Relaxed crystal structures

ScMgNi5 (P4/nmm), relaxed in r2SCAN:
{"group": "P4/nmm", "origin": 2, "cell": {"a": 3.672, "c": 13.471}, "sites": [["Sc", "2c", 0.25, 0.25, 0.1367], ["Mg", "2c", 0.25, 0.25, 0.4226], ["Ni", "2a", 0.75, 0.25, 0], ["Ni", "2c", 0.25, 0.25, 0.6167], ["Ni", "2c", 0.25, 0.25, 0.863], ["Ni", "4f", 0.75, 0.25, 0.2736]]}

ScMgNi5 (P-3m1), relaxed in r2SCAN:
{"group": "P-3m1", "cell": {"a": 4.769, "c": 27.4}, "sites": [["Ni", "3e", 0.5, 0, 0], ["Sc", "2c", 0, 0, 0.0566], ["Ni", "2d", "2/3", "1/3", 0.0723], ["Mg", "2d", "1/3", "2/3", 0.0898], ["Ni", "6i", 0.832, 0.168, 0.1443], ["Sc", "2d", "1/3", "2/3", 0.1964], ["Ni", "2c", 0, 0, 0.2163], ["Mg", "2d", "2/3", "1/3", 0.2389], ["Ni", "6i", 0.1677, 0.8323, 0.2874], ["Sc", "2d", "2/3", "1/3", 0.3578], ["Ni", "2c", 0, 0, 0.3588], ["Ni", "2d", "1/3", "2/3", 0.3584], ["Ni", "6i", 0.168, 0.832, 0.4294], ["Mg", "2d", "2/3", "1/3", 0.4796], ["Ni", "1b", 0, 0, 0.5]]}

ScMgNi5 (P1), relaxed in r2SCAN:
{"group": "P1", "cell": {"a": 4.724, "b": 4.734, "c": 13.889, "alpha": 83.74, "beta": 92.83, "gamma": 119.97}, "sites": [["Ni", "1a", 0.5, 0, 0], ["Ni", "1a", 0.0013, 0.5011, 0], ["Ni", "1a", 0.5, 0.5012, 0.0001], ["Sc", "1a", 0.9984, 0.9663, 0.1051], ["Mg", "1a", 0.0026, 0.0376, 0.8889], ["Ni", "1a", 0.6644, 0.2871, 0.1443], ["Ni", "1a", 0.3364, 0.7145, 0.8572], ["Mg", "1a", 0.3293, 0.6062, 0.1819], ["Mg", "1a", 0.671, 0.3937, 0.823], ["Ni", "1a", 0.8272, 0.5708, 0.2872], ["Ni", "1a", 0.3267, 0.0691, 0.2859], ["Ni", "1a", 0.8284, 0.0698, 0.2863], ["Ni", "1a", 0.1723, 0.4293, 0.7136], ["Ni", "1a", 0.6734, 0.9316, 0.7145], ["Ni", "1a", 0.1711, 0.9309, 0.7143], ["Sc", "1a", 0.321, 0.5337, 0.4004], ["Sc", "1a", 0.6792, 0.4668, 0.6004], ["Ni", "1a", 0.9985, 0.8596, 0.4337], ["Ni", "1a", 0.6565, 0.1859, 0.4345], ["Ni", "1a", 0.0032, 0.1411, 0.5665], ["Ni", "1a", 0.3433, 0.8144, 0.568]]}

ScMgNi5 (R3), relaxed in r2SCAN:
{"group": "R3", "cell": {"a": 12.595, "c": 11.722}, "sites": [["Ni", "3a", 0, 0, 0.107], ["Ni", "3a", 0, 0, 0.8998], ["Sc", "9b", 0.2854, 0.859, 0.1356], ["Sc", "9b", 0.7137, 0.153, 0.1399], ["Mg", "9b", 0.2874, 0.844, 0.8809], ["Mg", "9b", 0.7146, 0.1413, 0.8869], ["Ni", "3a", 0, 0, 0.5119], ["Ni", "9b", 0.2861, 0.8574, 0.5121], ["Ni", "9b", 0.7135, 0.1434, 0.5112], ["Ni", "9b", 0.1404, 0.9302, 0.011], ["Ni", "9b", 0.4287, 0.7856, 0.0119], ["Ni", "9b", 0.7144, 0.644, 0.0108], ["Ni", "9b", 0.0007, 0.5008, 0.0104], ["Ni", "9b", 0.2863, 0.3569, 0.011], ["Ni", "9b", 0.5719, 0.2151, 0.0114], ["Ni", "9b", 0.86, 0.0706, 0.0112]]}

ScMgNi5 (P3m1), relaxed in r2SCAN:
{"group": "P3m1", "cell": {"a": 4.79, "c": 49.366}, "sites": [["Ni", "3d", 0.4992, 0.5008, 0], ["Mg", "1a", 0, 0, 0.0279], ["Ni", "1c", "2/3", "1/3", 0.0395], ["Sc", "1b", "1/3", "2/3", 0.0503], ["Ni", "3d", 0.8345, 0.1655, 0.0794], ["Mg", "1b", "1/3", "2/3", 0.1094], ["Ni", "1a", 0, 0, 0.119], ["Sc", "1c", "2/3", "1/3", 0.129], ["Ni", "3d", 0.1675, 0.8325, 0.159], ["Mg", "1c", "2/3", "1/3", 0.1887], ["Ni", "1b", "1/3", "2/3", 0.1986], ["Sc", "1a", 0, 0, 0.2087], ["Ni", "3d", 0.5009, 0.4991, 0.2385], ["Mg", "1a", 0, 0, 0.2683], ["Ni", "1c", "2/3", "1/3", 0.2781], ["Sc", "1b", "1/3", "2/3", 0.2882], ["Ni", "3d", 0.8342, 0.1658, 0.3181], ["Mg", "1b", "1/3", "2/3", 0.3478], ["Ni", "1a", 0, 0, 0.3576], ["Sc", "1c", "2/3", "1/3", 0.3677], ["Ni", "3d", 0.1676, 0.8324, 0.3976], ["Mg", "1c", "2/3", "1/3", 0.4273], ["Ni", "1b", "1/3", "2/3", 0.4371], ["Sc", "1a", 0, 0, 0.4472], ["Ni", "3d", 0.5009, 0.4991, 0.4771], ["Mg", "1a", 0, 0, 0.5068], ["Ni", "1c", "2/3", "1/3", 0.5166], ["Sc", "1b", "1/3", "2/3", 0.5267], ["Ni", "3d", 0.8343, 0.1657, 0.5566], ["Mg", "1b", "1/3", "2/3", 0.5863], ["Ni", "1a", 0, 0, 0.5962], ["Sc", "1c", "2/3", "1/3", 0.6063], ["Ni", "3d", 0.1676, 0.8324, 0.6361], ["Mg", "1c", "2/3", "1/3", 0.6659], ["Ni", "1b", "1/3", "2/3", 0.6757], ["Sc", "1a", 0, 0, 0.6857], ["Ni", "3d", 0.5007, 0.4993, 0.7157], ["Mg", "1a", 0, 0, 0.7454], ["Ni", "1c", "2/3", "1/3", 0.755], ["Sc", "1b", "1/3", "2/3", 0.7661], ["Ni", "3d", 0.8346, 0.1654, 0.7949], ["Mg", "1b", "1/3", "2/3", 0.8298], ["Ni", "1a", 0, 0, 0.8346], ["Ni", "1c", "2/3", "1/3", 0.8344], ["Ni", "3d", 0.8314, 0.1686, 0.8747], ["Ni", "1b", "1/3", "2/3", 0.881], ["Ni", "1a", 0, 0, 0.914], ["Ni", "3d", 0.502, 0.498, 0.9201], ["Ni", "1b", "1/3", "2/3", 0.9602], ["Ni", "1c", "2/3", "1/3", 0.9603], ["Sc", "1a", 0, 0, 0.9647]]}

ScMgNi5 (R-3m), relaxed in r2SCAN:
{"group": "R-3m", "cell": {"a": 4.766, "c": 82.302}, "sites": [["Ni", "9e", 0.5, 0, 0], ["Sc", "6c", 0, 0, 0.0228], ["Ni", "6c", 0, 0, 0.357], ["Ni", "6c", 0, 0, 0.3097], ["Ni", "18h", 0.499, 0.501, 0.0473], ["Mg", "6c", 0, 0, 0.0632], ["Ni", "6c", 0, 0, 0.2623], ["Sc", "6c", 0, 0, 0.4109], ["Ni", "18h", 0.8344, 0.1656, 0.0949], ["Mg", "6c", 0, 0, 0.4464], ["Ni", "6c", 0, 0, 0.1187], ["Sc", "6c", 0, 0, 0.2084], ["Ni", "18h", 0.1671, 0.8329, 0.1428], ["Mg", "6c", 0, 0, 0.1719], ["Ni", "3b", 0, 0, 0.5]]}

ScMgNi5 (R3m), relaxed in r2SCAN:
{"group": "R3m", "cell": {"a": 9.543, "c": 23.843}, "sites": [["Ni", "3a", 0, 0, 0], ["Ni", "3a", 0, 0, 0.09], ["Ni", "3a", 0, 0, 0.9063], ["Sc", "3a", 0, 0, 0.5564], ["Sc", "9b", 0.5007, 0.4993, 0.0563], ["Sc", "9b", 0.4927, 0.5073, 0.5579], ["Mg", "3a", 0, 0, 0.4322], ["Mg", "9b", 0.4993, 0.5007, 0.9328], ["Mg", "9b", 0.5074, 0.4926, 0.4301], ["Ni", "3a", 0, 0, 0.249], ["Ni", "3a", 0, 0, 0.7416], ["Ni", "9b", 0.5018, 0.4982, 0.2432], ["Ni", "9b", 0.4948, 0.5052, 0.7453], ["Ni", "18c", 0.251, 0.0004, -0.0069], ["Ni", "9b", 0.25, 0.75, -0.0032], ["Ni", "9b", 0.7507, 0.2493, -0.0076], ["Ni", "18c", 0.25, 0.0009, 0.4938], ["Ni", "9b", 0.2494, 0.7506, 0.4897], ["Ni", "9b", 0.7518, 0.2482, 0.5006]]}

ScMgNi5 (R3m), relaxed in r2SCAN:
{"group": "R3m", "cell": {"a": 4.764, "c": 81.744}, "sites": [["Ni", "3a", 0, 0, 0.0179], ["Ni", "3a", 0, 0, 0.7304], ["Mg", "3a", 0, 0, 0.4441], ["Mg", "3a", 0, 0, 0.1592], ["Mg", "3a", 0, 0, 0.8745], ["Mg", "3a", 0, 0, 0.5879], ["Mg", "3a", 0, 0, 0.3037], ["Sc", "3a", 0, 0, 0.6957], ["Sc", "3a", 0, 0, 0.4077], ["Sc", "3a", 0, 0, 0.1232], ["Sc", "3a", 0, 0, 0.838], ["Mg", "3a", 0, 0, 0.5524], ["Sc", "3a", 0, 0, 0.2676], ["Sc", "3a", 0, 0, 0.9837], ["Ni", "3a", 0, 0, 0.3562], ["Ni", "3a", 0, 0, 0.0696], ["Ni", "3a", 0, 0, 0.7838], ["Ni", "3a", 0, 0, 0.4985], ["Ni", "3a", 0, 0, 0.2134], ["Ni", "3a", 0, 0, 0.928], ["Ni", "3a", 0, 0, 0.6425], ["Ni", "9b", 0.4995, 0.5005, 0], ["Ni", "9b", 0.4989, 0.5011, 0.1412], ["Ni", "9b", 0.4996, 0.5004, 0.2854], ["Ni", "9b", 0.498, 0.502, 0.4264], ["Ni", "9b", 0.4997, 0.5003, 0.5707], ["Ni", "9b", 0.4974, 0.5026, 0.7129], ["Ni", "9b", 0.4995, 0.5005, 0.856]]}

ScMgNi5 (P3m1), relaxed in r2SCAN:
{"group": "P3m1", "cell": {"a": 4.769, "c": 27.371}, "sites": [["Ni", "3d", 0.4991, 0.5009, 0], ["Sc", "1a", 0, 0, 0.0541], ["Mg", "1a", 0, 0, 0.9465], ["Ni", "1c", "2/3", "1/3", 0.0724], ["Ni", "1b", "1/3", "2/3", 0.9284], ["Mg", "1b", "1/3", "2/3", 0.0897], ["Sc", "1c", "2/3", "1/3", 0.9104], ["Ni", "3d", 0.8321, 0.1679, 0.1441], ["Ni", "3d", 0.166, 0.834, 0.8561], ["Sc", "1b", "1/3", "2/3", 0.1964], ["Mg", "1c", "2/3", "1/3", 0.8028], ["Ni", "1a", 0, 0, 0.2161], ["Ni", "1a", 0, 0, 0.785], ["Mg", "1c", "2/3", "1/3", 0.2387], ["Sc", "1b", "1/3", "2/3", 0.7645], ["Ni", "3d", 0.1677, 0.8323, 0.2873], ["Ni", "3d", 0.8322, 0.1678, 0.7132], ["Sc", "1c", "2/3", "1/3", 0.3576], ["Sc", "1b", "1/3", "2/3", 0.6386], ["Ni", "1a", 0, 0, 0.3588], ["Ni", "1a", 0, 0, 0.6422], ["Ni", "1b", "1/3", "2/3", 0.3584], ["Ni", "1c", "2/3", "1/3", 0.6424], ["Ni", "3d", 0.1679, 0.8321, 0.4294], ["Ni", "3d", 0.832, 0.168, 0.571], ["Mg", "1c", "2/3", "1/3", 0.4796], ["Mg", "1b", "1/3", "2/3", 0.5199], ["Ni", "1a", 0, 0, 0.5003]]}
